Crystal record: LuRu2Ga2B (P4/mmm)

This crystal was derived from YRu2Ga2B (P4/mmm; itself a constructed crystal) by replacing Y by Lu.

How was it computed?
The geometry is from r2SCAN (our DFT code, 500 eV cutoff) under symmetry constraints. Values from PBEsol (our DFT code) follow a separate relaxation.

Computing times, on virtual CPUs of a shared AMD EPYC server
Method | k-points | One run
r2SCAN (our DFT code) | 9×9×7 | 42 s on 1 CPU
PBEsol (our DFT code) | 9×9×7 | 18 s on 1 CPU
MS2 (VASP) | 9×9×7 | not given
HSE06 (our DFT code) | 7×7×6 | 30 s on 4 CPUs
PBEsol+DMFT (w2dynamics) | 10×10×8 | not given
One run is the wall time to compute the 6-atom cell from scratch, at fixed geometry with those k-points, plus any analysis of its bands, orbitals and charges, which differs between methods. DMFT's k-points and times are for primitive cells, which can have fewer atoms, and one run covers its bands and all the iterations of its loop.

The plasma energy is the unscreened one, from the bands' slopes on the Fermi surface, which was sampled on a fine grid of its own, and not on the k-mesh. It is not the plasmon's energy, which is shifted by transitions between bands. Among metals that have been measured, Drude fits to optical data mostly come within 10% of such values for simple and noble metals. They are up to about 40% lower for transition metals and their compounds, and lower still for strongly correlated ones. The mean over directions is a root mean square. The resistivity is only the part that phonons cause in a perfect, ordered crystal, by the Boltzmann equation with harmonic phonons and no thermal expansion. In tests, half of 74 compounds measured 1.1 to 2 times r2SCAN's value, or 1.2 to 2.1 times PBEsol's, in part from their defects. A quarter measured more, carbides often several times as much, and a few about a third less than was computed. The mean over directions is the inverse of the mean conductivity, and is near a polycrystal's value.

Where are the atoms?
The crystal is tetragonal (P4/mmm). Its primitive cell in fractional coordinates:
a, b, c = 4.145, 4.145, 5.331 Å; α, β, γ = 90°, 90°, 90°
B 0 0 0.5
Ga 0.5 0.5 0.2263
Ga 0.5 0.5 0.7737
Lu 0 0 0
Ru 0 0.5 0.5
Ru 0.5 0 0.5

What is known of its stability?
At 0 K, r2SCAN finds no imaginary vibration in a supercell of 108 atoms, though the machine-learned potential SevenNet-l3i5 finds it unstable, with imaginary vibration at the zone centre (down to 44i cm⁻¹).

What does the calculation predict?
Property | Method and value
Formation energy (eV/atom) | r2SCAN gives −0.605, PBEsol gives −0.545
Volume per atom (Å³) | r2SCAN gives 15.26, PBEsol gives 15.05
Resistivity from phonons at 300 K (mean over directions), in μΩ cm | r2SCAN gives 28.8, PBEsol gives 30.7
Drude plasma energy (mean over directions), in eV | r2SCAN gives 3.54, PBEsol gives 3.46

It has no band gap in r2SCAN. It has none in HSE06 either. Dynamical mean-field theory (PBEsol+DMFT in w2dynamics; U = 4.7 eV and J = 0.62 eV on Ru d; no 4f states) describes the paramagnet at 600 K. Such results depend on U and J. The paramagnet is a Fermi liquid. It has a mass enhancement of 1.1 and no large unscreened d moment.